Relaxed point defects in Ca3Ga2P4 (Pnnm)

Each is one defect in a periodic cell, named by the atoms that it adds and removes. Nearby atoms may have rearranged, and its site needn't be the most stable one. Unless it was free, the lattice is the bulk crystal's, which may come from another functional.

One interstitial P atom (Ca24Ga16P33, charge +2, atomic moments summing to 0.4 μB), relaxed in r2SCAN:
73
Lattice="-6.471 0 8.0194 -6.471 0 -8.0194 0 -15.3078 0" pbc="T T T"
Ca -5.018 -10.669 -6.006
P -8.042 -10.162 -6.027
Ca -7.836 -4.65 -6.023
P -4.835 -1.018 -5.914
Ca -8.292 -12.199 -4.022
Ga -7.274 -8.928 -4.031
P -4.929 -8.643 -4.02
P -7.956 -6.645 -4.014
Ga -5.609 -6.342 -4.017
Ca -4.657 -3.078 -3.967
P -8.123 -2.529 -4.027
P -4.971 -12.773 -3.865
Ca -6.549 -0.067 -3.923
Ga -10.743 -14.024 -2.35
Ga -8.966 -1.417 -2.07
P -8.348 -14.32 -1.977
P -1.735 -14.275 -2.037
Ga -4.098 -14.019 -1.955
Ca -5.049 -10.591 -1.997
P -8.053 -10.115 -2.029
Ca -9.69 -7.634 -2.006
Ca -3.206 -7.634 -2.008
P -4.844 -5.151 -1.999
P -11.306 -5.138 -2.002
Ca -7.858 -4.643 -2.003
Ga -2.375 -1.296 -1.992
P -4.728 -1.013 -1.988
Ca -12.912 -15.254 -0.003
P -9.453 -14.504 -0.002
P -11.004 -12.884 -0.002
P -4.929 -12.811 -0.003
Ca -1.998 -12.238 -0.003
Ca -8.006 -12.075 -0.003
Ga -0.81 -8.951 -0.002
Ga -7.291 -8.899 -0.002
P -11.407 -8.677 -0.003
P -4.943 -8.622 -0.002
P -1.476 -6.656 -0.002
P -7.969 -6.632 -0.002
Ga -12.073 -6.36 -0.004
Ga -5.62 -6.331 -0.003
Ca -4.537 -3.065 -0.003
Ca -11.197 -3.011 -0.003
P -8.174 -2.483 -0.003
P -1.567 -2.479 -0.003
Ca -6.434 -0.094 -0.003
Ga -4.097 -14.018 1.949
P -8.348 -14.321 1.972
P -1.734 -14.275 2.031
Ca -5.049 -10.591 1.992
P -8.053 -10.115 2.023
Ca -9.691 -7.635 2.001
Ca -3.206 -7.634 2.003
P -4.845 -5.151 1.993
P -11.307 -5.139 1.996
Ca -7.859 -4.642 1.997
Ga -2.375 -1.296 1.985
P -4.728 -1.013 1.983
Ga -8.965 -1.418 2.065
Ga -10.743 -14.024 2.345
P -4.971 -12.774 3.86
Ca -6.55 -0.067 3.917
Ca -8.292 -12.199 4.017
Ga -7.273 -8.928 4.025
P -4.929 -8.642 4.015
P -7.956 -6.645 4.008
Ga -5.609 -6.342 4.013
Ca -4.657 -3.078 3.961
P -8.123 -2.53 4.022
P -4.835 -1.018 5.908
Ca -5.017 -10.669 6.001
P -8.041 -10.161 6.022
Ca -7.836 -4.651 6.018

One interstitial Ca atom (Ca25Ga16P32, charge +2), loosely relaxed in r2SCAN:
73
Lattice="-6.471 0 8.0194 -6.471 0 -8.0194 0 -15.3078 0" pbc="T T T"
Ca -5.071 -10.626 -6.025
P -8.075 -10.136 -6.024
P -4.862 -5.135 -6.013
Ca -7.874 -4.669 -6.036
P -8.038 -2.536 -4.09
Ca -6.47 -15.291 -4.013
Ca -8.256 -12.204 -4.044
Ga -7.303 -8.93 -4.016
P -4.958 -8.63 -4.016
P -7.976 -6.638 -4.009
Ga -5.629 -6.338 -4.007
Ca -4.675 -3.065 -3.98
P -4.903 -12.735 -3.934
Ga -10.593 -13.892 -2.244
Ga -8.817 -1.384 -2.239
P -8.207 -14.29 -2.075
P -11.204 -0.983 -2.072
P -1.733 -14.281 -2.019
Ga -4.074 -13.985 -1.983
Ca -5.057 -10.599 -1.99
P -8.071 -10.135 -2.012
Ca -9.703 -7.635 -2.008
Ca -3.232 -7.635 -2.014
P -4.858 -5.132 -1.998
Ca -7.862 -4.643 -1.999
Ga -2.394 -1.283 -1.984
P -4.735 -0.988 -2.016
Ca -9.707 -15.284 -0.003
Ca -6.375 -15.283 -0.002
Ca -0.096 -15.293 -0.004
P -11.273 -12.813 -0.002
P -4.867 -12.779 -0.003
Ca -8.177 -12.176 -0.003
Ca -1.855 -12.237 -0.003
Ga -7.303 -8.92 -0.002
Ga -0.831 -8.944 -0.003
P -11.427 -8.636 -0.003
P -4.958 -8.614 -0.002
P -1.505 -6.658 -0.003
P -7.98 -6.633 -0.003
Ga -12.103 -6.348 -0.003
Ga -5.633 -6.328 -0.002
Ca -11.227 -3.097 -0.003
Ca -4.608 -3.031 -0.002
P -8.14 -2.453 -0.003
P -1.602 -2.487 -0.002
P -1.732 -14.28 2.012
Ga -4.073 -13.985 1.977
Ca -5.057 -10.6 1.985
P -8.072 -10.136 2.006
Ca -9.702 -7.635 2.002
Ca -3.231 -7.634 2.009
P -4.859 -5.132 1.993
Ca -7.863 -4.642 1.994
Ga -2.394 -1.282 1.979
P -4.735 -0.988 2.011
P -8.208 -14.289 2.07
P -11.205 -0.983 2.066
Ga -10.594 -13.89 2.238
Ga -8.82 -1.382 2.236
P -4.902 -12.735 3.929
Ca -6.47 -15.291 4.007
Ca -8.256 -12.204 4.039
Ga -7.304 -8.93 4.01
P -4.958 -8.63 4.01
P -7.977 -6.638 4.004
Ga -5.63 -6.339 4.002
Ca -4.673 -3.066 3.974
P -8.038 -2.535 4.084
Ca -5.07 -10.626 6.019
P -8.075 -10.136 6.018
P -4.863 -5.135 6.006
Ca -7.874 -4.669 6.03

One interstitial Ca atom (Ca25Ga16P32, charge +1, atomic moments summing to 0.5 μB), relaxed in r2SCAN:
73
Lattice="-6.471 0 8.0194 -6.471 0 -8.0194 0 -15.3078 0" pbc="T T T"
Ca -5.063 -10.659 -6.024
P -8.075 -10.139 -6.023
P -4.86 -5.137 -6.015
Ca -7.868 -4.658 -6.039
P -8.04 -2.528 -4.123
Ca -6.469 -15.29 -4.011
Ca -8.27 -12.224 -4.042
Ga -7.305 -8.931 -4.015
P -4.957 -8.636 -4.018
P -7.976 -6.633 -4.008
Ga -5.628 -6.337 -4.009
Ca -4.663 -3.046 -3.982
P -4.899 -12.741 -3.901
Ga -10.596 -13.885 -2.265
Ga -8.815 -1.387 -2.262
P -8.21 -14.294 -2.089
P -11.2 -0.977 -2.089
P -1.735 -14.281 -2.009
Ga -4.077 -13.984 -1.964
Ca -5.066 -10.61 -1.987
P -8.074 -10.131 -2.01
Ca -9.703 -7.635 -2.007
Ca -3.232 -7.634 -2.014
P -4.86 -5.129 -2
Ca -7.872 -4.611 -2.001
Ga -2.387 -1.285 -1.965
P -4.73 -0.988 -2.008
Ca -9.707 -15.286 -0.003
Ca -6.403 -15.293 -0.003
Ca -0.065 -15.286 -0.003
P -11.251 -12.834 -0.002
P -4.88 -12.774 -0.003
Ca -1.862 -12.252 -0.003
Ca -8.21 -12.205 -0.002
Ga -7.309 -8.918 -0.002
Ga -0.829 -8.949 -0.003
P -11.424 -8.649 -0.003
P -4.961 -8.612 -0.002
P -1.503 -6.659 -0.003
P -7.983 -6.621 -0.003
Ga -12.098 -6.351 -0.003
Ga -5.636 -6.322 -0.003
Ca -11.197 -3.064 -0.004
Ca -4.601 -3.017 -0.003
P -1.587 -2.495 -0.003
P -8.161 -2.435 -0.004
P -1.735 -14.282 2.003
Ga -4.078 -13.985 1.958
Ca -5.066 -10.611 1.982
P -8.074 -10.131 2.006
Ca -9.703 -7.635 2.001
Ca -3.232 -7.634 2.009
P -4.86 -5.129 1.994
Ca -7.872 -4.61 1.995
Ga -2.387 -1.285 1.959
P -4.73 -0.989 2.003
P -8.211 -14.294 2.084
P -11.201 -0.977 2.083
Ga -10.597 -13.884 2.259
Ga -8.816 -1.386 2.258
P -4.898 -12.743 3.896
Ca -6.469 -15.29 4.006
Ca -8.271 -12.224 4.037
Ga -7.305 -8.931 4.01
P -4.957 -8.636 4.012
P -7.977 -6.633 4.002
Ga -5.629 -6.338 4.004
Ca -4.662 -3.046 3.976
P -8.04 -2.528 4.117
Ca -5.063 -10.659 6.019
P -8.075 -10.139 6.018
P -4.86 -5.137 6.008
Ca -7.868 -4.659 6.033

One interstitial Ga atom (Ca24Ga17P32, charge +3), relaxed in r2SCAN:
73
Lattice="-6.471 0 8.0194 -6.471 0 -8.0194 0 -15.3078 0" pbc="T T T"
P -4.87 -5.162 -6.017
Ca -7.875 -4.608 -6.017
Ca -5.433 -10.77 -5.849
Ga -7.411 -8.881 -4.06
P -4.805 -12.805 -3.986
Ca -8.346 -12.329 -3.973
P -5.065 -8.668 -4.004
P -8.041 -6.624 -3.998
Ga -5.682 -6.333 -4.003
Ca -4.616 -3 -4.033
P -8.06 -2.512 -4.015
Ca -6.423 -0.005 -4.032
P -8.12 -14.351 -2.021
P -1.688 -14.292 -2.006
Ga -10.438 -13.97 -2.036
Ga -4.047 -14.043 -2.004
Ca -4.937 -10.674 -1.991
P -1.781 -10.168 -2.034
Ca -9.761 -7.633 -2.018
Ca -3.293 -7.571 -2.027
P -4.882 -5.134 -2.018
Ca -7.861 -4.601 -1.996
Ga -8.83 -1.323 -2.013
Ga -2.352 -1.308 -2.015
P -4.697 -1.016 -2.019
P -11.168 -0.93 -1.974
P -8.101 -10.173 -1.846
P -4.828 -12.831 -0.002
P -11.042 -12.57 -0.002
Ca -7.765 -12.498 -0.001
Ca -1.953 -12.331 -0.002
Ga -9.773 -10.37 -0.002
Ga -0.989 -9.034 -0.002
P -11.513 -8.764 -0.002
Ga -7.179 -8.835 -0.002
P -4.892 -8.619 -0.001
P -1.449 -6.717 -0.001
P -8.011 -6.637 -0.001
Ga -12.095 -6.273 -0.001
Ga -5.641 -6.308 -0.002
Ca -11.095 -2.987 -0.001
Ca -4.563 -3.036 -0.001
P -8.097 -2.528 -0.002
P -1.569 -2.5 -0.001
Ca -6.429 -0.151 -0.002
Ca -0.005 -0.014 -0.001
P -8.1 -10.173 1.843
P -8.119 -14.352 2.018
P -1.688 -14.291 2.003
Ga -10.438 -13.97 2.033
Ga -4.046 -14.044 2
Ca -4.936 -10.674 1.988
P -1.78 -10.169 2.031
Ca -9.762 -7.633 2.016
Ca -3.294 -7.571 2.024
P -4.882 -5.134 2.015
Ca -7.861 -4.6 1.994
Ga -8.83 -1.323 2.01
Ga -2.352 -1.308 2.013
P -4.697 -1.017 2.016
P -11.167 -0.93 1.972
P -4.805 -12.806 3.983
Ca -8.345 -12.329 3.97
P -5.065 -8.667 4.002
P -8.04 -6.623 3.995
Ga -5.682 -6.333 4.001
Ca -4.616 -3 4.03
P -8.06 -2.511 4.012
Ca -6.423 -0.006 4.029
Ga -7.411 -8.881 4.056
Ca -5.434 -10.77 5.846
P -4.87 -5.162 6.015
Ca -7.874 -4.608 6.014

One interstitial Ga atom (Ca24Ga17P32, charge +1), relaxed in r2SCAN:
73
Lattice="-6.471 0 8.0194 -6.471 0 -8.0194 0 -15.3078 0" pbc="T T T"
Ca -5.052 -10.665 -6.02
P -8.068 -10.147 -6.024
Ca -7.846 -4.655 -6.041
P -8.047 -2.536 -4.117
Ca -6.476 -15.298 -4.011
Ca -8.271 -12.234 -4.039
Ga -7.306 -8.937 -4.014
P -4.958 -8.637 -4.015
P -7.972 -6.638 -4.011
Ga -5.623 -6.335 -4.012
Ca -4.659 -3.042 -3.986
P -4.904 -12.743 -3.901
Ga -10.597 -13.899 -2.237
Ga -8.82 -1.379 -2.22
P -8.238 -14.321 -2.085
P -11.181 -0.955 -2.086
P -1.735 -14.285 -2
Ga -4.088 -13.996 -1.955
Ca -5.084 -10.617 -1.987
P -8.085 -10.145 -2.006
Ca -9.702 -7.639 -2.011
Ca -3.23 -7.637 -2.01
P -11.315 -5.129 -2.004
P -4.864 -5.129 -2
Ca -7.881 -4.615 -2.006
Ga -2.389 -1.282 -1.959
P -4.742 -0.993 -1.998
Ca -12.923 -15.252 -0.003
Ga -9.714 -15.268 -0.002
P -11.212 -12.855 -0.002
P -4.906 -12.794 -0.002
Ca -8.249 -12.263 -0.003
Ca -1.904 -12.252 -0.003
Ga -0.824 -8.953 -0.003
Ga -7.318 -8.929 -0.002
P -11.42 -8.654 -0.002
P -4.968 -8.616 -0.003
P -1.491 -6.66 -0.003
P -7.984 -6.626 -0.003
Ga -12.084 -6.347 -0.004
Ga -5.64 -6.324 -0.002
Ca -11.15 -3.004 -0.003
Ca -4.57 -3.025 -0.002
P -1.574 -2.479 -0.003
P -8.194 -2.433 -0.004
Ca -6.498 -0.026 -0.003
P -1.735 -14.284 1.994
Ga -4.088 -13.996 1.95
Ca -5.084 -10.617 1.982
P -8.085 -10.145 2.001
Ca -9.702 -7.638 2.006
Ca -3.23 -7.637 2.005
P -11.315 -5.129 1.997
P -4.864 -5.129 1.994
Ca -7.88 -4.615 2
Ga -2.389 -1.281 1.953
P -4.742 -0.993 1.993
P -8.238 -14.321 2.079
P -11.18 -0.955 2.079
Ga -10.596 -13.899 2.233
Ga -8.819 -1.38 2.214
P -4.905 -12.743 3.897
Ca -6.476 -15.298 4.006
Ca -8.269 -12.234 4.033
Ga -7.306 -8.937 4.009
P -4.958 -8.637 4.01
P -7.972 -6.637 4.006
Ga -5.623 -6.336 4.007
Ca -4.657 -3.042 3.98
P -8.048 -2.536 4.111
Ca -5.052 -10.665 6.015
P -8.069 -10.148 6.018
Ca -7.845 -4.655 6.036

One interstitial Ga atom (Ca24Ga17P32, charge +2, atomic moments summing to 0.6 μB), relaxed in r2SCAN:
73
Lattice="-6.471 0 8.0194 -6.471 0 -8.0194 0 -15.3078 0" pbc="T T T"
Ca -5.07 -10.637 -6.019
P -8.074 -10.148 -6.021
Ca -7.854 -4.667 -6.039
P -8.034 -2.531 -4.095
Ca -6.474 -15.297 -4.012
Ca -8.281 -12.211 -4.027
Ga -7.306 -8.935 -4.015
P -4.96 -8.634 -4.014
P -7.973 -6.641 -4.012
Ga -5.625 -6.338 -4.01
Ca -4.65 -3.064 -3.998
P -4.915 -12.744 -3.923
Ga -10.605 -13.889 -2.219
Ga -8.806 -1.392 -2.197
P -8.249 -14.333 -2.014
P -1.738 -14.276 -2.022
Ga -4.089 -13.994 -1.972
Ca -5.081 -10.605 -1.987
P -8.083 -10.142 -2.007
Ca -9.703 -7.638 -2.009
Ca -3.232 -7.638 -2.011
P -11.322 -5.132 -2.006
P -4.859 -5.128 -2.003
Ca -7.862 -4.641 -2.007
Ga -2.385 -1.282 -1.976
P -4.736 -0.999 -2.022
P -11.163 -0.944 -2.012
Ga -9.714 -15.264 -0.002
Ca -0.037 -15.254 -0.002
P -11.219 -12.848 -0.002
P -4.9 -12.799 -0.003
Ca -8.222 -12.213 -0.003
Ca -1.912 -12.236 -0.003
Ga -0.832 -8.953 -0.002
Ga -7.313 -8.926 -0.003
P -11.427 -8.647 -0.003
P -4.966 -8.615 -0.002
P -1.498 -6.662 -0.003
P -7.981 -6.63 -0.002
Ga -12.094 -6.349 -0.004
Ga -5.635 -6.325 -0.002
Ca -11.177 -3.058 -0.003
Ca -4.564 -3.04 -0.003
P -1.578 -2.474 -0.003
P -8.178 -2.441 -0.002
Ca -6.439 -0.025 -0.003
P -8.248 -14.332 2.008
P -1.738 -14.276 2.017
Ga -4.089 -13.995 1.965
Ca -5.081 -10.605 1.981
P -8.083 -10.142 2.001
Ca -9.703 -7.638 2.004
Ca -3.232 -7.638 2.006
P -11.322 -5.133 1.999
P -4.859 -5.129 1.997
Ca -7.863 -4.642 2.001
Ga -2.385 -1.281 1.97
P -4.737 -1 2.016
P -11.163 -0.944 2.007
Ga -10.604 -13.889 2.214
Ga -8.806 -1.391 2.192
P -4.915 -12.745 3.917
Ca -6.474 -15.297 4.007
Ca -8.28 -12.211 4.022
Ga -7.307 -8.936 4.01
P -4.96 -8.635 4.009
P -7.973 -6.641 4.007
Ga -5.626 -6.338 4.005
Ca -4.65 -3.065 3.993
P -8.033 -2.532 4.089
Ca -5.07 -10.637 6.013
P -8.075 -10.148 6.016
Ca -7.854 -4.667 6.033

P in place of one Ca atom (Ca23Ga16P33, charge +1), loosely relaxed in r2SCAN:
72
Lattice="-6.471 0 8.0194 -6.471 0 -8.0194 0 -15.3078 0" pbc="T T T"
Ca -5.106 -10.677 -5.99
P -8.092 -10.145 -5.996
P -4.866 -5.138 -6.027
Ca -7.87 -4.65 -6.005
P -4.776 -12.81 -3.961
Ca -8.285 -12.261 -4.014
Ga -7.321 -8.938 -3.988
P -4.973 -8.642 -4.018
P -7.993 -6.653 -3.997
Ga -5.641 -6.329 -4.023
Ca -4.625 -3.015 -4.024
P -8.062 -2.497 -4.01
Ca -6.428 -0.02 -3.972
P -8.22 -14.291 -2.016
Ga -10.575 -14.057 -2.035
Ca -5.055 -10.63 -2.027
P -8.087 -10.176 -1.99
Ca -9.72 -7.647 -1.995
Ca -3.25 -7.626 -2.01
P -4.876 -5.139 -2.014
Ca -7.898 -4.618 -1.99
Ga -2.318 -1.37 -1.963
Ga -8.92 -1.311 -2.015
P -11.254 -0.98 -2.01
P -4.665 -0.984 -1.984
Ga -4.067 -14.009 -1.933
P -1.572 -14.359 -1.841
P -0.289 -14.686 0
P -11.682 -13.002 0
P -4.877 -12.788 0
Ca -8.013 -12.288 0
Ca -1.97 -12.104 0
Ga -7.307 -8.943 0
Ga -0.842 -8.943 0
P -11.441 -8.688 0
P -4.962 -8.646 0
P -7.984 -6.657 0
P -1.512 -6.662 0
Ga -12.104 -6.349 0
Ga -5.64 -6.336 0
Ca -4.58 -3.059 0
Ca -11.35 -2.894 0
P -1.599 -2.565 0
P -8.149 -2.498 0
Ca -6.505 -0.099 0
P -1.572 -14.359 1.841
Ga -4.067 -14.009 1.933
P -8.22 -14.291 2.016
Ga -10.575 -14.057 2.035
Ca -5.054 -10.63 2.028
P -8.087 -10.176 1.991
Ca -9.72 -7.648 1.996
Ca -3.25 -7.626 2.011
P -4.876 -5.139 2.014
Ca -7.898 -4.618 1.99
Ga -2.318 -1.37 1.964
Ga -8.919 -1.311 2.016
P -11.253 -0.98 2.01
P -4.665 -0.983 1.984
P -4.775 -12.81 3.961
Ca -8.285 -12.261 4.015
Ga -7.321 -8.938 3.988
P -4.973 -8.642 4.019
P -7.992 -6.653 3.997
Ga -5.641 -6.329 4.024
Ca -4.626 -3.015 4.024
P -8.062 -2.497 4.01
Ca -6.428 -0.02 3.972
Ca -5.106 -10.677 5.99
P -8.092 -10.144 5.996
P -4.866 -5.138 6.028
Ca -7.87 -4.65 6.006

P in place of one Ca atom (Ca23Ga16P33, charge -1), loosely relaxed in r2SCAN:
72
Lattice="-6.471 0 8.0194 -6.471 0 -8.0194 0 -15.3078 0" pbc="T T T"
Ca -4.947 -10.67 -6.041
P -8.008 -10.152 -6.015
P -4.863 -5.143 -6.017
Ca -7.868 -4.631 -6.015
P -8.142 -14.335 -5.928
P -4.896 -12.797 -3.976
Ca -8.332 -12.223 -3.994
Ga -7.311 -8.945 -3.989
P -4.953 -8.665 -3.993
P -7.98 -6.622 -4.033
Ga -5.628 -6.37 -4.008
Ca -4.637 -3.04 -4.01
P -8.104 -2.48 -3.96
Ca -6.484 -15.296 -3.905
Ga -10.737 -13.97 -1.974
Ga -3.999 -14 -2.02
P -8.134 -10.138 -2.048
Ca -3.224 -7.707 -1.995
Ca -9.697 -7.643 -2.038
P -4.859 -5.158 -2.002
Ca -7.862 -4.641 -1.998
Ga -2.369 -1.308 -2.047
P -11.271 -1.02 -2.038
P -4.711 -1.012 -2.013
P -8.389 -14.198 -1.856
Ca -5.221 -10.73 -1.95
Ga -8.921 -1.288 -1.936
Ca -6.293 -15.212 -0.005
P -7.968 -13.08 -0.001
P -11.603 -12.845 -0.006
P -4.475 -12.775 -0.007
Ca -1.639 -12.285 -0.007
Ga -7.387 -9.022 -0.004
Ga -0.804 -8.96 -0.007
P -5.003 -8.678 -0.004
P -11.403 -8.629 -0.006
P -7.989 -6.663 -0.004
P -1.503 -6.651 -0.007
Ga -5.648 -6.383 -0.005
Ga -12.098 -6.349 -0.008
Ca -11.129 -3.034 -0.006
Ca -4.637 -3.03 -0.004
P -8.083 -2.485 -0.004
P -1.645 -2.528 -0.007
Ca -0.065 -0.062 -0.008
P -8.395 -14.198 1.844
Ca -5.222 -10.732 1.94
Ga -8.923 -1.29 1.929
Ga -10.743 -13.97 1.963
Ga -3.994 -13.999 2.006
P -8.135 -10.14 2.038
Ca -3.223 -7.707 1.984
Ca -9.698 -7.645 2.027
P -4.859 -5.16 1.992
Ca -7.863 -4.642 1.989
Ga -2.369 -1.309 2.035
P -11.273 -1.02 2.026
P -4.711 -1.011 2.002
Ca -6.483 -15.291 3.895
P -4.886 -12.799 3.962
Ca -8.34 -12.223 3.982
Ga -7.308 -8.946 3.977
P -4.95 -8.664 3.983
P -7.98 -6.624 4.022
Ga -5.629 -6.371 3.998
Ca -4.639 -3.039 3.997
P -8.101 -2.482 3.951
P -8.145 -14.334 5.915
Ca -4.944 -10.672 6.027
P -8.008 -10.152 6.003
P -4.861 -5.14 6.004
Ca -7.868 -4.632 6.003

P in place of one Ca atom (Ca23Ga16P33, charge -3), relaxed in r2SCAN:
72
Lattice="-6.471 0 8.0194 -6.471 0 -8.0194 0 -15.3078 0" pbc="T T T"
Ca -4.917 -10.716 -6.027
P -8.007 -10.182 -6.006
P -4.888 -5.156 -5.993
Ca -7.89 -4.664 -6.04
Ca -8.253 -12.41 -4.055
Ga -7.282 -8.904 -4.062
P -8.122 -2.622 -4.063
P -4.868 -12.838 -4.006
P -4.936 -8.686 -3.982
P -7.984 -6.613 -4.015
Ga -5.626 -6.385 -3.983
Ca -4.61 -3.037 -4.007
Ca -6.49 -0.086 -4.002
P -8.246 -14.496 -2.067
P -1.715 -14.358 -2.025
Ga -4.054 -14.003 -1.999
P -8.187 -9.693 -1.972
Ca -3.237 -7.779 -1.965
Ca -9.801 -7.451 -1.986
P -4.837 -5.171 -1.983
Ca -7.776 -4.591 -1.996
Ga -8.878 -1.404 -2.041
Ga -2.426 -1.323 -2.001
P -11.243 -1.085 -2.004
P -4.771 -1.006 -1.984
Ga -10.519 -14.034 -1.92
Ca -10.905 -10.771 -1.897
Ca -5.463 -10.804 -1.905
P -8.168 -11.76 -1.401
Ca -6.517 -15.066 -0.009
P -11.554 -12.915 0.01
P -4.612 -12.807 0.038
Ca -1.673 -12.337 -0.013
Ga -0.797 -9.027 -0.028
P -4.998 -8.678 0.049
P -11.407 -8.648 0.019
P -1.524 -6.712 0.02
Ga -12.134 -6.374 0.035
Ga -5.644 -6.366 0.031
Ca -11.004 -3.059 0.013
Ca -4.731 -2.995 0.017
P -1.714 -2.569 -0.002
P -8.051 -2.535 0.043
Ca -0.03 -0.122 -0.013
Ga -7.37 -8.829 0.112
P -8.008 -6.513 0.068
Ga -10.56 -14.003 1.925
P -1.694 -14.42 1.992
P -8.238 -14.313 2.008
Ga -4.02 -14.029 2.031
Ca -5.247 -10.762 2.003
Ca -3.235 -7.734 2.041
Ca -9.708 -7.628 2.044
P -4.851 -5.176 2.028
Ga -2.439 -1.358 2.003
Ga -8.851 -1.28 2.033
P -11.214 -1.052 2.003
P -4.783 -1.014 1.999
P -8.132 -10.104 2.057
Ca -7.838 -4.59 2.068
Ca -6.473 -15.306 3.997
P -4.83 -12.843 4.014
Ca -8.333 -12.293 3.997
Ga -7.329 -8.975 4.032
Ga -5.674 -6.398 4.017
Ca -4.651 -3.046 4.015
P -8.114 -2.539 4.046
P -4.97 -8.688 4.052
P -8.012 -6.638 4.054
P -8.04 -10.19 6.023
P -4.963 -5.117 6.035
Ca -7.929 -4.661 6.053

P in place of one Ca atom (Ca23Ga16P33, charge -5), loosely relaxed in r2SCAN:
72
Lattice="-6.471 0 8.0194 -6.471 0 -8.0194 0 -15.3078 0" pbc="T T T"
P -7.94 -10.176 -6.082
Ca -7.88 -4.679 -6.106
P -4.908 -5.135 -6.026
P -8.123 -14.385 -5.926
Ca -8.443 -12.152 -4.107
Ga -7.369 -8.898 -4.07
P -8.051 -6.599 -4.111
P -8.069 -2.692 -4.142
P -4.801 -12.828 -3.989
P -5.024 -8.697 -3.962
Ga -5.688 -6.395 -4.005
Ca -4.587 -3.021 -4.042
Ca -6.475 -15.264 -3.864
P -8.328 -9.973 -2.203
Ca -9.767 -7.574 -2.095
Ca -7.863 -4.652 -2.055
Ga -8.568 -1.23 -2.083
Ga -3.991 -14.08 -2.023
Ca -11.329 -10.695 -1.988
Ca -3.309 -7.839 -1.951
P -4.895 -5.234 -1.989
Ga -2.366 -1.379 -2.027
P -4.724 -1.063 -1.979
P -11.018 -0.926 -2.05
Ga -10.4 -13.914 -1.858
Ca -5.716 -11.065 -1.812
P -8.048 -13.524 -1.669
Ca -6.595 -15.246 -0.003
P -4.475 -12.91 -0.002
P -11.59 -12.848 -0.003
Ca -1.637 -12.349 -0.004
P -8.092 -12.011 -0.003
Ga -7.57 -9.075 -0.003
Ga -0.744 -8.998 -0.003
P -5.147 -8.83 -0.003
P -11.363 -8.616 -0.003
P -8.071 -6.661 -0.004
P -1.531 -6.737 -0.003
Ga -5.736 -6.485 -0.003
Ga -12.112 -6.355 -0.002
Ca -4.786 -3.064 -0.003
Ca -10.865 -2.956 -0.004
P -7.998 -2.675 -0.003
P -1.633 -2.53 -0.003
Ca -12.882 -0.102 -0.004
P -8.048 -13.524 1.663
Ca -5.714 -11.062 1.807
Ga -10.4 -13.914 1.851
Ca -3.309 -7.838 1.945
Ga -3.99 -14.08 2.018
Ca -11.328 -10.695 1.982
P -4.895 -5.234 1.983
Ca -7.862 -4.652 2.049
Ga -2.365 -1.379 2.022
P -4.723 -1.063 1.974
P -11.018 -0.926 2.042
Ca -9.766 -7.574 2.089
Ga -8.568 -1.23 2.077
P -8.327 -9.974 2.198
Ca -6.476 -15.264 3.858
P -4.801 -12.828 3.982
P -5.025 -8.698 3.956
Ga -5.688 -6.395 4
Ca -4.584 -3.022 4.036
Ca -8.443 -12.152 4.102
Ga -7.369 -8.898 4.066
P -8.05 -6.599 4.106
P -8.071 -2.691 4.136
P -8.124 -14.386 5.92
P -4.909 -5.137 6.02
P -7.94 -10.177 6.076
Ca -7.881 -4.678 6.1

P in place of one Ca atom (Ca23Ga16P33, charge -2, atomic moments summing to 0.5 μB), relaxed in r2SCAN:
72
Lattice="-6.471 0 8.0194 -6.471 0 -8.0194 0 -15.3078 0" pbc="T T T"
P -8.117 -14.383 -5.964
Ca -4.922 -10.705 -6.035
P -8.044 -10.174 -6.045
P -4.917 -5.152 -6.002
Ca -7.907 -4.669 -6.017
Ca -8.21 -12.242 -4.051
P -4.82 -12.84 -4.022
Ga -7.348 -8.983 -4.022
P -5.003 -8.676 -3.988
P -8.033 -6.674 -4.016
Ga -5.681 -6.381 -3.997
Ca -4.652 -3.031 -4.004
P -8.085 -2.581 -4.018
Ca -6.488 -0.013 -3.92
P -1.683 -14.362 -2.02
Ga -4.022 -14.032 -1.998
Ca -5.028 -10.781 -1.982
P -1.631 -10.19 -2.007
P -8.368 -10.063 -2.007
Ca -3.285 -7.7 -1.978
Ca -9.805 -7.593 -2.018
P -4.906 -5.174 -1.989
Ca -7.871 -4.637 -1.992
Ga -8.793 -1.317 -1.983
Ga -2.394 -1.331 -1.997
P -11.13 -0.979 -2
P -4.742 -1.024 -1.975
P -8.173 -14.041 -1.933
Ga -10.517 -13.939 -1.895
P -7.485 -11.94 -1.196
Ca -6.477 -15.166 0.016
P -4.595 -12.871 0.049
P -11.497 -12.841 0.018
Ca -1.69 -12.36 0.02
Ga -7.462 -8.987 0.049
Ga -0.851 -8.995 -0.014
P -5.09 -8.707 -0.004
P -11.457 -8.644 0.004
P -1.551 -6.686 0.004
P -8.046 -6.632 0.018
Ga -12.146 -6.361 0.015
Ga -5.697 -6.388 0.013
Ca -11.045 -3.021 0.014
Ca -4.7 -3.02 0.023
P -8.056 -2.529 0.041
P -1.646 -2.549 0.01
Ca -12.932 -0.071 0.004
Ga -10.52 -13.993 1.938
Ca -5.321 -10.804 1.935
P -8.2 -14.337 1.993
Ga -3.973 -14.038 2.048
Ca -3.286 -7.747 1.991
Ca -9.755 -7.633 2.037
P -4.889 -5.178 2.012
Ca -7.873 -4.625 2.03
Ga -2.38 -1.342 2.027
P -11.214 -1.02 2.032
P -4.729 -1.022 2.013
P -8.21 -10.132 2.063
Ga -8.853 -1.288 2.06
Ca -6.437 -15.3 3.996
P -4.802 -12.807 4.011
Ca -8.324 -12.339 3.969
Ga -7.396 -8.958 3.992
P -5.031 -8.682 3.985
P -8.043 -6.628 4.045
Ga -5.692 -6.382 4.006
Ca -4.632 -3.026 4.03
P -8.086 -2.545 4.046
Ca -5.003 -10.693 6.022
P -4.925 -5.143 6.021
Ca -7.895 -4.643 6.043
